Relaxed point defects in MgAl2Se4 (R-3m)

Each is one defect in a periodic cell, named by the atoms that it adds and removes. Nearby atoms may have rearranged, and its site needn't be the most stable one. Unless it was free, the lattice is the bulk crystal's, which may come from another functional.

One interstitial Ca atom (Al14CaMg7Se28, charge +2), relaxed in r2SCAN+rVV10:
50
Lattice="-9.6873 -3.3558 0 -7.7498 6.7116 0 -1.9375 -1.1186 -12.8975" pbc="T T T"
Mg -15.567 2.213 -12.879
Se -3.913 -0.007 -11.553
Se -9.712 3.355 -11.56
Se -9.737 -3.36 -11.467
Se -15.542 -0.019 -11.474
Se -11.67 -0.009 -11.471
Se -7.801 0.003 -11.475
Se -13.602 3.349 -11.541
Al -3.928 0.071 -9.302
Al -13.65 3.322 -9.293
Al -9.676 3.333 -9.307
Al -9.632 -3.303 -9.204
Al -11.675 -0.089 -9.205
Al -15.548 -0.001 -9.2
Al -7.888 0.08 -9.212
Se -5.879 -1.108 -8.268
Se -9.729 5.602 -8.268
Se -11.662 2.233 -8.243
Se -13.619 -1.134 -8.123
Se -9.735 -1.111 -8.094
Se -15.519 2.237 -8.125
Se -7.819 2.269 -8.111
Ca -11.676 4.472 -6.47
Se -5.861 3.342 -4.851
Se -9.764 -3.361 -4.813
Se -11.671 0.017 -4.825
Se -7.781 -0.035 -4.817
Se -3.935 0 -4.689
Se -13.619 3.339 -4.672
Se -9.726 3.341 -4.671
Al -9.747 -1.121 -3.744
Al -15.653 2.176 -3.736
Al -7.711 2.16 -3.73
Al -3.921 2.326 -3.735
Al -5.922 -1.105 -3.63
Al -11.673 2.159 -3.633
Al -9.698 5.623 -3.643
Se -9.73 -1.114 -1.47
Se -15.538 2.228 -1.472
Se -7.786 2.22 -1.465
Se -3.918 2.232 -1.468
Se -5.874 -1.132 -1.378
Se -11.675 2.231 -1.382
Se -9.735 5.585 -1.395
Mg -9.708 -3.347 -0.058
Mg -11.667 -0.009 -0.023
Mg -7.808 -0.001 -0.004
Mg -3.936 0.011 -0.017
Mg -9.713 3.33 -0.018
Mg -5.84 3.343 -0.043

One interstitial Ca atom (Al14CaMg7Se28), relaxed in r2SCAN+rVV10:
50
Lattice="-9.6873 -3.3558 0 -7.7498 6.7116 0 -1.9375 -1.1186 -12.8975" pbc="T T T"
Mg -13.522 -1.18 -12.882
Mg -5.793 -1.137 -12.854
Mg -11.661 2.205 -12.89
Mg -7.797 2.218 -12.856
Se -9.52 -3.365 -11.787
Se -7.774 -0.011 -11.457
Se -13.601 3.309 -11.519
Se -9.774 3.32 -11.506
Se -11.625 -0.108 -11.342
Se -15.518 -0.033 -11.288
Se -3.874 -0.031 -11.293
Al -16.947 1.633 -10.234
Ca -11.121 -2.678 -9.738
Al -13.62 3.274 -9.192
Al -9.279 3.811 -9.24
Al -8 0.027 -9.148
Al -4.223 -0.205 -8.957
Al -11.673 0.284 -9.01
Al -15.442 -0.199 -8.887
Se -15.497 2.139 -8.212
Se -11.645 2.449 -8.166
Se -6.187 -1.221 -8.099
Se -13.517 -1.247 -8.02
Se -9.855 -0.857 -7.964
Se -7.801 2.18 -8.031
Se -10.161 5.52 -7.792
Se -9.692 -3.359 -4.802
Se -11.662 -0.018 -4.758
Se -7.795 0 -4.804
Se -3.872 0.062 -4.78
Se -13.553 3.349 -4.823
Se -5.802 3.322 -4.795
Se -9.703 3.359 -4.796
Al -5.82 -1.1 -3.839
Al -15.499 2.217 -3.801
Al -11.628 2.226 -3.769
Al -7.773 2.232 -3.772
Al -9.707 5.602 -3.756
Al -9.715 -1.133 -3.742
Al -3.895 2.241 -3.651
Se -5.77 -1.015 -1.566
Se -11.559 2.146 -1.465
Se -15.418 2.166 -1.515
Se -7.777 2.302 -1.481
Se -9.715 5.594 -1.463
Se -9.669 -1.151 -1.438
Se -3.874 2.236 -1.346
Mg -13.451 3.432 -0.341
Mg -7.702 0.105 -0.153
Mg -7.707 6.603 -0.137

One interstitial Ca atom (Al14CaMg7Se28, charge +1, atomic moments summing to 0.4 μB), loosely relaxed in r2SCAN+rVV10:
50
Lattice="-9.6873 -3.3558 0 -7.7498 6.7116 0 -1.9375 -1.1186 -12.8975" pbc="T T T"
Mg -5.788 -1.133 -12.871
Se -9.481 -3.418 -11.721
Se -7.772 -0.03 -11.45
Se -13.519 3.329 -11.5
Se -9.612 3.405 -11.385
Se -15.497 -0.051 -11.308
Se -11.622 -0.007 -11.331
Se -3.845 0.001 -11.331
Al -17.229 1.386 -10.382
Ca -11.128 -2.508 -9.84
Al -13.782 3.316 -9.2
Al -7.989 0.038 -9.14
Al -4.178 -0.209 -8.997
Al -11.697 0.3 -8.979
Al -9.704 3.47 -9.018
Al -15.443 -0.142 -8.916
Se -15.673 2.153 -8.28
Se -6.155 -1.19 -8.086
Se -11.798 2.454 -8.056
Se -13.531 -1.235 -8.027
Se -7.817 2.202 -8.037
Se -9.861 -0.806 -7.943
Se -9.995 5.556 -7.93
Se -9.674 -3.367 -4.783
Se -11.643 -0.018 -4.768
Se -7.767 0.007 -4.793
Se -3.852 0.019 -4.788
Se -13.558 3.34 -4.79
Se -5.796 3.324 -4.791
Se -9.689 3.356 -4.791
Al -9.693 -1.128 -3.758
Al -5.807 -1.109 -3.814
Al -15.494 2.204 -3.764
Al -11.621 2.22 -3.768
Al -7.758 2.236 -3.764
Al -3.879 2.222 -3.698
Al -9.683 5.59 -3.746
Se -5.756 -1.047 -1.533
Se -15.408 2.158 -1.466
Se -11.517 2.169 -1.462
Se -7.741 2.31 -1.46
Se -9.638 -1.104 -1.449
Se -3.82 2.214 -1.392
Se -9.678 5.603 -1.44
Mg -13.403 3.398 -0.286
Mg -7.683 0.094 -0.17
Mg -17.379 3.34 -0.178
Mg -11.566 -0.036 -0.036
Mg -5.775 3.276 -0.016
Mg -9.664 3.367 -0.033
